Relaxed crystal structures

Ca2AgGa (Amm2), relaxed in r2SCAN:
{"group": "Amm2", "cell": {"a": 4.693, "b": 4.01, "c": 11.213}, "sites": [["Ca", "2a", 0, 0, 0], ["Ca", "2b", 0.5, 0, 0.2892], ["Ag", "2a", 0, 0, 0.7062], ["Ga", "2b", 0.5, 0, 0.5765]]}

CaCu6Ga6 (Immm), relaxed in r2SCAN:
{"group": "Immm", "cell": {"a": 5.063, "b": 8.508, "c": 8.679}, "sites": [["Ca", "2a", 0, 0, 0], ["Cu", "4h", 0, 0.2651, 0.5], ["Cu", "8k", 0.25, 0.25, 0.25], ["Ga", "4g", 0, 0.3474, 0], ["Ga", "4i", 0, 0, 0.3489], ["Ga", "4j", 0.5, 0, 0.1975]]}

PrCu3Ga2 (Cmmm), relaxed in r2SCAN:
{"group": "Cmmm", "cell": {"a": 5.293, "b": 8.887, "c": 4.149}, "sites": [["Pr", "2a", 0, 0, 0], ["Cu", "2c", 0.5, 0, 0.5], ["Cu", "4i", 0, 0.3391, 0], ["Ga", "4f", 0.25, 0.25, 0.5]]}

Au3GaAl2 (P21/m), relaxed in r2SCAN:
{"group": "P2_1/m", "cell": {"a": 6.333, "b": 3.385, "c": 9.809, "beta": 100.6}, "sites": [["Au", "2e", 0.0863, 0.25, 0.1567], ["Au", "2e", 0.2949, 0.25, 0.825], ["Au", "2e", 0.3184, 0.25, 0.515], ["Ga", "2e", 0.9607, 0.25, 0.6197], ["Al", "2e", 0.4775, 0.25, 0.2868], ["Al", "2e", 0.6903, 0.25, 0.9639]]}

AuGa (P21/m), relaxed in r2SCAN:
{"group": "P2_1/m", "cell": {"a": 6.289, "b": 3.497, "c": 9.884, "beta": 101.38}, "sites": [["Au", "2e", 0.0833, 0.25, 0.1645], ["Au", "2e", 0.2921, 0.25, 0.8285], ["Au", "2e", 0.3141, 0.25, 0.5095], ["Ga", "2e", 0.9616, 0.25, 0.6187], ["Ga", "2e", 0.4907, 0.25, 0.2874], ["Ga", "2e", 0.7032, 0.25, 0.9615]]}
